Relaxed structures: Pm-3m YPt3(100) on I4/m Hf5Te4(110)

8 cells of YPt3(100) on 5 of Hf5Te4(110), with [012] along [1-13]; the film is strained by +3.2% and +3.1% in the plane and −3.2% along its normal. The learned potential PET-MAD placed the film on the substrate, for up to three pairs of terminations. DFT then relaxed up to 6 Å on each side of the interface, with the rest of the substrate held and the rest of the film rigid, and the same atoms of each slab alone.

The interface (50 Hf, 72 Pt, 40 Te and 24 Y atoms), relaxed in r2SCAN+rVV10:
186
Lattice="5.6602 7.5406 0 -13.2071 7.5406 0 0 0 38.4" pbc="T T F"
Te -9.435 5.839 6.779
Te -5.662 5.839 6.779
Te -1.888 5.839 6.779
Te 1.885 5.839 6.779
Te -7.548 13.38 6.779
Hf -11.324 7.97 7.198
Hf -7.551 7.97 7.198
Hf -3.777 7.97 7.198
Hf -0.004 7.97 7.198
Hf 3.77 7.97 7.198
Te -3.774 2.562 7.498
Te -0.001 2.562 7.498
Te -9.434 10.103 7.498
Te -5.661 10.103 7.498
Te -1.887 10.103 7.498
Hf -7.547 5.094 8.882
Hf -3.773 5.094 8.882
Hf 0 5.094 8.882
Hf 3.773 5.094 8.882
Hf -5.66 12.634 8.882
Hf -9.438 7.534 9.391
Hf -5.664 7.534 9.391
Hf -1.891 7.534 9.391
Hf 1.883 7.534 9.391
Hf 5.656 7.534 9.391
Hf -1.887 2.426 9.75
Hf -11.32 9.966 9.75
Hf -7.547 9.966 9.75
Hf -3.773 9.966 9.75
Hf 0 9.966 9.75
Te -5.66 5.004 11.102
Te -1.887 5.004 11.102
Te 1.887 5.004 11.102
Te -7.547 12.544 11.102
Te -3.773 12.544 11.102
Hf -11.32 7.104 11.768
Hf -7.547 7.104 11.768
Hf -3.773 7.104 11.768
Hf 0 7.104 11.768
Hf 3.773 7.104 11.768
Te 0 1.761 11.877
Te -9.434 9.302 11.877
Te -5.66 9.302 11.877
Te -1.887 9.302 11.877
Te 1.887 9.302 11.877
Te -7.547 5.779 14.345
Te -3.773 5.779 14.345
Te 0 5.779 14.345
Te 3.773 5.779 14.345
Te -5.66 13.32 14.345
Hf 0 0.436 14.454
Hf -9.434 7.977 14.454
Hf -5.66 7.977 14.454
Hf -1.887 7.977 14.454
Hf 1.887 7.977 14.454
Te -3.779 10.076 15.027
Te -1.873 2.538 15.097
Te 1.865 2.546 15.059
Te -7.557 10.078 15.065
Te 0.04 10.089 15.073
Hf -1.88 5.116 16.448
Hf -3.819 12.623 16.417
Hf -5.642 5.117 16.459
Hf 1.903 5.132 16.465
Hf -7.525 12.654 16.454
Hf -11.32 7.517 16.895
Hf -7.617 7.518 16.894
Hf -3.795 7.522 16.883
Hf 0.084 7.566 16.894
Hf 3.83 7.554 16.932
Hf -5.646 9.935 17.218
Hf -9.471 10.043 17.224
Hf -1.886 9.953 17.179
Hf -3.732 2.509 17.304
Hf 0.02 2.542 17.297
Te -7.586 4.925 18.527
Te -9.415 12.587 18.638
Te -3.753 5.116 18.674
Te 0.01 5.159 18.662
Te -5.651 12.436 18.655
Te -7.591 9.418 19.242
Te -11.285 9.335 19.31
Te -3.757 9.264 19.278
Te -0.067 9.323 19.294
Te -1.804 1.842 19.367
Hf -9.435 6.939 19.593
Hf -5.956 7.084 19.65
Hf -7.422 14.488 19.712
Hf 1.981 7.185 19.778
Hf -2.708 6.837 21.017
Pt -7.785 5.448 21.191
Pt 1.38 5.317 21.418
Pt 4.072 5.557 21.393
Pt -0.26 7.655 21.436
Pt -6.341 12.495 21.392
Pt -8.336 8.376 21.494
Pt -0.217 3.335 21.57
Pt -11.16 7.648 21.601
Pt -3.952 11.047 21.572
Pt -0.911 0.735 21.715
Pt -2.645 4.385 21.709
Pt -5.18 5.559 21.662
Pt -4.739 8.42 21.707
Pt 2.085 9.204 21.726
Pt -10.454 10.424 21.685
Pt -0.625 10.536 21.662
Y -8.181 11.134 23.428
Y -0.696 5.502 23.535
Y -2.568 9.357 23.544
Y -4.453 13.125 23.464
Pt -3.504 6.53 23.645
Y 2.925 7.246 23.585
Y -6.531 7.363 23.591
Pt -7.364 14.004 23.569
Y 1.061 1.797 23.706
Pt -1.762 2.631 23.741
Pt -7.315 4.561 23.698
Pt -5.442 10.243 23.688
Y -4.505 3.634 23.769
Pt 2.17 4.507 23.811
Pt -9.322 8.399 23.861
Pt 0.222 8.408 23.851
Pt -6.393 12.138 25.53
Pt -0.788 0.739 25.589
Pt 0.151 3.66 25.631
Pt -2.601 4.632 25.612
Pt 4.05 5.488 25.59
Pt -5.471 5.565 25.625
Pt -8.328 6.447 25.603
Pt 1.125 6.426 25.626
Pt -11.196 7.354 25.6
Pt -1.698 7.416 25.561
Pt -4.52 8.347 25.557
Pt -7.321 9.327 25.582
Pt 2.116 9.256 25.647
Pt -3.578 11.202 25.59
Pt -10.158 10.251 25.66
Pt -0.786 10.255 25.661
Y 1.132 1.751 27.578
Pt -1.695 2.694 27.562
Y -4.528 3.636 27.578
Pt -7.356 4.579 27.562
Pt 2.078 4.579 27.562
Y -0.754 5.522 27.578
Pt -3.582 6.464 27.562
Y -6.415 7.407 27.578
Y 3.019 7.407 27.578
Pt -9.242 8.349 27.562
Pt 0.191 8.349 27.562
Y -2.641 9.292 27.578
Pt -5.469 10.234 27.562
Y -8.301 11.177 27.578
Y -4.528 13.062 27.578
Pt -7.356 14.005 27.562
Pt -0.751 0.81 29.585
Pt 0.193 3.64 29.584
Pt -2.638 4.58 29.585
Pt -5.467 5.525 29.584
Pt 3.966 5.525 29.584
Pt -8.298 6.466 29.585
Pt 1.136 6.466 29.585
Pt -11.127 7.41 29.584
Pt -1.694 7.41 29.584
Pt -4.525 8.351 29.585
Pt -7.354 9.295 29.584
Pt 2.08 9.295 29.584
Pt -10.185 10.236 29.585
Pt -0.751 10.236 29.585
Pt -3.58 11.181 29.584
Pt -6.411 12.121 29.585
Pt -1.695 2.696 31.375
Pt -7.356 4.582 31.375
Pt 2.078 4.582 31.375
Pt -3.582 6.467 31.375
Pt -9.242 8.352 31.375
Pt 0.191 8.352 31.375
Pt -5.469 10.237 31.375
Pt -7.356 14.007 31.375
Y 1.132 1.752 31.647
Y -4.528 3.637 31.647
Y -0.754 5.522 31.647
Y -6.415 7.408 31.647
Y 3.019 7.408 31.647
Y -2.641 9.293 31.647
Y -8.301 11.178 31.647
Y -4.528 13.063 31.647

The strained slab of Pm-3m YPt3(100) alone (72 Pt and 24 Y atoms), relaxed in r2SCAN+rVV10:
96
Lattice="5.6602 7.5406 0 -13.2071 7.5406 0 0 0 24" pbc="T T F"
Pt -2.718 2.414 6.908
Pt -6.307 14.258 6.909
Pt -8.127 5.904 7.002
Pt 1.511 5.852 6.989
Pt -10.535 10.827 6.986
Pt -0.912 10.77 6.997
Pt -0.151 3.513 7.08
Pt -2.86 4.988 7.076
Pt -9.806 8.14 7.062
Pt 0.772 8.542 7.063
Pt -6.178 11.681 7.079
Pt -8.869 13.154 7.073
Pt -0.742 0.792 7.177
Pt -5.399 5.709 7.206
Pt -3.638 10.957 7.205
Pt -4.517 8.333 7.338
Y -0.747 5.59 8.92
Y -8.29 11.076 8.922
Y 1.255 1.694 8.961
Y -4.491 3.566 8.97
Y 2.922 7.43 8.962
Y -6.55 7.451 9.017
Y -2.482 9.215 9.014
Y -4.543 13.098 8.972
Pt -1.579 2.678 9.245
Pt -7.347 4.563 9.199
Pt 2.083 4.562 9.231
Pt -3.608 6.49 9.167
Pt -5.427 10.176 9.167
Pt -7.453 13.988 9.243
Pt 0.165 8.306 9.504
Pt -9.197 8.357 9.505
Pt -2.633 4.589 11.032
Pt -6.401 12.076 11.032
Pt -0.743 0.791 11.095
Pt 0.2 3.616 11.077
Pt -5.461 5.512 11.079
Pt 3.973 5.508 11.075
Pt -8.28 6.365 11.103
Pt 1.168 6.371 11.098
Pt -11.204 7.34 11.101
Pt -1.749 7.332 11.101
Pt -4.516 8.332 11.054
Pt -7.285 9.334 11.102
Pt 2.171 9.325 11.101
Pt -10.202 10.292 11.097
Pt -0.754 10.298 11.102
Pt -3.572 11.152 11.079
Y 1.142 1.734 13.048
Pt -1.685 2.676 13.032
Y -4.518 3.619 13.048
Pt -7.346 4.561 13.032
Pt 2.088 4.561 13.032
Y -0.745 5.504 13.048
Pt -3.572 6.446 13.032
Y -6.405 7.389 13.048
Y 3.029 7.389 13.048
Pt -9.232 8.332 13.032
Pt 0.201 8.332 13.032
Y -2.631 9.274 13.048
Pt -5.459 10.217 13.032
Y -8.291 11.159 13.048
Y -4.518 13.045 13.048
Pt -7.346 13.987 13.032
Pt -0.741 0.792 15.055
Pt 0.203 3.622 15.054
Pt -2.628 4.563 15.055
Pt -5.457 5.507 15.054
Pt 3.976 5.507 15.054
Pt -8.288 6.448 15.055
Pt 1.146 6.448 15.055
Pt -11.118 7.393 15.054
Pt -1.684 7.393 15.054
Pt -4.515 8.333 15.055
Pt -7.344 9.278 15.054
Pt 2.09 9.278 15.054
Pt -10.175 10.218 15.055
Pt -0.741 10.218 15.055
Pt -3.571 11.163 15.054
Pt -6.401 12.103 15.055
Pt -1.685 2.679 16.845
Pt -7.346 4.564 16.845
Pt 2.088 4.564 16.845
Pt -3.572 6.449 16.845
Pt -9.232 8.334 16.845
Pt 0.201 8.334 16.845
Pt -5.459 10.22 16.845
Pt -7.346 13.99 16.845
Y 1.142 1.735 17.117
Y -4.518 3.62 17.117
Y -0.745 5.505 17.117
Y -6.405 7.39 17.117
Y 3.029 7.39 17.117
Y -2.631 9.275 17.117
Y -8.292 11.16 17.117
Y -4.518 13.046 17.117

The interface (50 Hf, 72 Pt, 40 Te and 24 Y atoms), relaxed in r2SCAN+rVV10:
186
Lattice="5.6602 7.5406 0 -13.2071 7.5406 0 0 0 38.4" pbc="T T F"
Te -9.435 5.839 6.793
Te -5.662 5.839 6.793
Te -1.888 5.839 6.793
Te 1.885 5.839 6.793
Te -7.548 13.38 6.793
Hf -11.324 7.97 7.211
Hf -7.551 7.97 7.211
Hf -3.777 7.97 7.211
Hf -0.004 7.97 7.211
Hf 3.77 7.97 7.211
Te -3.774 2.562 7.512
Te -0.001 2.562 7.512
Te -9.434 10.103 7.512
Te -5.661 10.103 7.512
Te -1.887 10.103 7.512
Hf -7.547 5.094 8.896
Hf -3.773 5.094 8.896
Hf 0 5.094 8.896
Hf 3.773 5.094 8.896
Hf -5.66 12.634 8.896
Hf -9.438 7.534 9.404
Hf -5.664 7.534 9.404
Hf -1.891 7.534 9.404
Hf 1.883 7.534 9.404
Hf 5.656 7.534 9.404
Hf -1.887 2.426 9.763
Hf -11.32 9.966 9.763
Hf -7.547 9.966 9.763
Hf -3.773 9.966 9.763
Hf 0 9.966 9.763
Te -5.66 5.004 11.116
Te -1.887 5.004 11.116
Te 1.887 5.004 11.116
Te -7.547 12.544 11.116
Te -3.773 12.544 11.116
Hf -11.32 7.104 11.782
Hf -7.547 7.104 11.782
Hf -3.773 7.104 11.782
Hf 0 7.104 11.782
Hf 3.773 7.104 11.782
Te 0 1.761 11.891
Te -9.434 9.302 11.891
Te -5.66 9.302 11.891
Te -1.887 9.302 11.891
Te 1.887 9.302 11.891
Te -7.547 5.779 14.358
Te -3.773 5.779 14.358
Te 0 5.779 14.358
Te 3.773 5.779 14.358
Te -5.66 13.32 14.358
Hf 0 0.436 14.467
Hf -9.434 7.977 14.467
Hf -5.66 7.977 14.467
Hf -1.887 7.977 14.467
Hf 1.887 7.977 14.467
Te -11.28 10.079 15.022
Te -0.045 10.083 15.016
Te -1.866 2.576 15.13
Te -7.533 10.069 15.137
Te -3.81 10.057 15.23
Hf -5.608 5.101 16.422
Hf 1.881 5.082 16.427
Hf -1.856 5.157 16.526
Hf -7.505 12.647 16.472
Hf -3.904 12.641 16.535
Hf 3.752 7.566 16.845
Hf -11.342 7.518 16.928
Hf -7.562 7.523 16.88
Hf -3.788 7.543 16.936
Hf 0.067 7.53 16.919
Hf 0.174 2.506 17.242
Hf -3.919 2.555 17.201
Hf -1.782 9.873 17.33
Hf -9.467 9.987 17.298
Hf -5.778 10.044 17.443
Te -7.498 4.861 18.533
Te -9.421 12.535 18.601
Te -3.817 5.117 18.695
Te 0.086 5.01 18.798
Te -1.923 2.039 19.041
Te -5.752 12.598 18.97
Hf -9.226 6.921 19.222
Hf 5.369 7.271 19.307
Hf -5.931 7.11 19.407
Hf 2.088 7.155 19.429
Te -3.733 9.265 19.41
Hf -1.793 7.073 19.515
Te -11.286 9.115 19.478
Te 0.139 9.425 19.528
Te -7.789 9.452 19.59
Pt -4.552 12.701 21.624
Y 1.905 4.011 21.702
Pt -0.991 5.104 21.698
Y -1.892 11.514 21.684
Pt -12.371 8.498 21.84
Pt -2.763 8.459 21.827
Y -3.844 5.704 21.882
Pt -6.544 6.814 21.918
Pt 2.874 6.79 21.885
Y -5.614 9.685 21.853
Y -7.496 13.207 21.946
Y -1.857 2.067 21.954
Pt -4.744 2.962 22.011
Pt -8.454 10.564 22.029
Y 0.089 7.72 22.1
Y -9.366 7.875 22.07
Pt 0.054 3.059 23.741
Pt -3.742 10.569 23.733
Pt -2.788 3.932 23.825
Pt -5.729 4.843 23.809
Pt 1.002 5.749 23.818
Pt -8.489 5.777 23.772
Pt -11.298 6.748 23.837
Pt -1.919 6.732 23.82
Pt -4.69 7.731 23.796
Pt 4.782 7.677 23.819
Pt -1.051 9.636 23.823
Pt -10.461 9.679 23.822
Pt -9.458 12.399 23.811
Pt 1.982 8.643 23.905
Pt -7.418 8.668 23.887
Pt -6.48 11.47 23.863
Y -1.82 2.063 25.819
Pt -4.705 2.981 25.8
Y 1.898 3.941 25.84
Pt -0.931 4.892 25.798
Y -3.777 5.811 25.807
Pt -6.595 6.737 25.796
Pt 2.874 6.761 25.815
Y -9.408 7.711 25.799
Y 0.011 7.698 25.804
Pt -2.811 8.626 25.805
Pt -12.228 8.652 25.817
Y -5.591 9.587 25.832
Pt -8.458 10.526 25.813
Y -1.891 11.473 25.825
Pt -4.69 12.427 25.825
Y -7.526 13.356 25.818
Pt 0.026 2.989 27.759
Pt -2.808 3.933 27.759
Pt -5.634 4.874 27.759
Pt -8.468 5.818 27.759
Pt 0.965 5.818 27.759
Pt -11.294 6.759 27.759
Pt -1.861 6.759 27.759
Pt -4.695 7.704 27.759
Pt 4.739 7.704 27.759
Pt -7.521 8.644 27.759
Pt 1.913 8.644 27.759
Pt -10.355 9.589 27.759
Pt -0.921 9.589 27.759
Pt -3.748 10.529 27.759
Pt -6.582 11.474 27.759
Pt -9.408 12.414 27.759
Pt -4.693 2.99 29.725
Pt -0.92 4.875 29.725
Pt -6.58 6.76 29.725
Pt 2.853 6.76 29.725
Pt -12.24 8.645 29.725
Pt -2.807 8.645 29.725
Pt -8.467 10.53 29.725
Pt -4.693 12.415 29.725
Y -1.86 2.05 29.751
Y 1.914 3.935 29.751
Y -3.746 5.82 29.751
Y -9.406 7.705 29.751
Y 0.027 7.705 29.751
Y -5.633 9.59 29.751
Y -1.86 11.475 29.751
Y -7.52 13.36 29.751
Pt 0.03 2.989 31.61
Pt -2.806 3.934 31.61
Pt -5.63 4.875 31.61
Pt -8.466 5.819 31.61
Pt 0.968 5.819 31.61
Pt -11.291 6.76 31.61
Pt -1.857 6.76 31.61
Pt -4.692 7.705 31.61
Pt 4.741 7.705 31.61
Pt -7.517 8.645 31.61
Pt 1.917 8.645 31.61
Pt -10.352 9.59 31.61
Pt -0.919 9.59 31.61
Pt -3.744 10.53 31.61
Pt -6.579 11.475 31.61
Pt -9.404 12.415 31.61

The strained slab of Pm-3m YPt3(100) alone (72 Pt and 24 Y atoms), relaxed in r2SCAN+rVV10:
96
Lattice="5.6602 7.5406 0 -13.2071 7.5406 0 0 0 23.04" pbc="T T F"
Y -1.865 2.036 6.661
Y 1.908 3.921 6.662
Y -3.751 5.805 6.662
Y -9.412 7.692 6.662
Y 0.022 7.691 6.662
Y -5.639 9.577 6.662
Y -1.865 11.461 6.662
Y -7.525 13.347 6.662
Pt -4.694 2.979 6.905
Pt -0.921 4.864 6.905
Pt -6.581 6.749 6.906
Pt 2.853 6.75 6.906
Pt -12.241 8.635 6.906
Pt -2.808 8.634 6.906
Pt -8.468 10.52 6.906
Pt -4.694 12.405 6.906
Pt 0.022 2.979 8.68
Pt -2.808 3.921 8.68
Pt -5.638 4.864 8.68
Pt -8.468 5.807 8.68
Pt 0.966 5.807 8.68
Pt -11.298 6.749 8.68
Pt -1.864 6.749 8.68
Pt -4.694 7.692 8.68
Pt 4.739 7.692 8.68
Pt -7.525 8.634 8.68
Pt 1.909 8.634 8.68
Pt -10.355 9.577 8.681
Pt -0.921 9.577 8.68
Pt -3.751 10.519 8.68
Pt -6.581 11.462 8.68
Pt -9.412 12.405 8.68
Y -1.865 2.037 10.661
Pt -4.695 2.978 10.657
Y 1.909 3.922 10.661
Pt -0.921 4.863 10.657
Y -3.751 5.807 10.661
Pt -6.581 6.748 10.657
Pt 2.852 6.748 10.657
Y -9.412 7.692 10.661
Y 0.022 7.692 10.661
Pt -12.242 8.634 10.657
Pt -2.808 8.633 10.657
Y -5.638 9.577 10.661
Pt -8.468 10.519 10.657
Y -1.865 11.462 10.661
Pt -4.695 12.404 10.657
Y -7.525 13.347 10.661
Pt 0.024 2.977 12.606
Pt -2.81 3.922 12.607
Pt -5.636 4.862 12.606
Pt -8.47 5.807 12.607
Pt 0.963 5.807 12.607
Pt -11.297 6.747 12.606
Pt -1.863 6.747 12.606
Pt -4.697 7.692 12.607
Pt 4.737 7.692 12.607
Pt -7.523 8.633 12.606
Pt 1.911 8.633 12.606
Pt -10.357 9.577 12.607
Pt -0.923 9.577 12.607
Pt -3.75 10.518 12.606
Pt -6.584 11.462 12.607
Pt -9.41 12.403 12.606
Y -1.862 2.038 14.598
Pt -4.695 2.978 14.572
Y 1.912 3.923 14.598
Pt -0.922 4.863 14.572
Y -3.748 5.808 14.598
Pt -6.582 6.748 14.572
Pt 2.852 6.748 14.572
Y -9.409 7.693 14.598
Y 0.025 7.693 14.598
Pt -12.242 8.633 14.572
Pt -2.809 8.633 14.572
Y -5.635 9.579 14.598
Pt -8.469 10.518 14.572
Y -1.862 11.464 14.598
Pt -4.695 12.404 14.572
Y -7.522 13.349 14.598
Pt 0.028 2.978 16.457
Pt -2.808 3.923 16.458
Pt -5.632 4.863 16.457
Pt -8.468 5.808 16.458
Pt 0.966 5.808 16.458
Pt -11.293 6.748 16.457
Pt -1.859 6.748 16.457
Pt -4.694 7.693 16.458
Pt 4.739 7.693 16.458
Pt -7.519 8.633 16.457
Pt 1.915 8.633 16.457
Pt -10.355 9.578 16.458
Pt -0.921 9.578 16.458
Pt -3.746 10.518 16.457
Pt -6.581 11.463 16.458
Pt -9.406 12.403 16.457
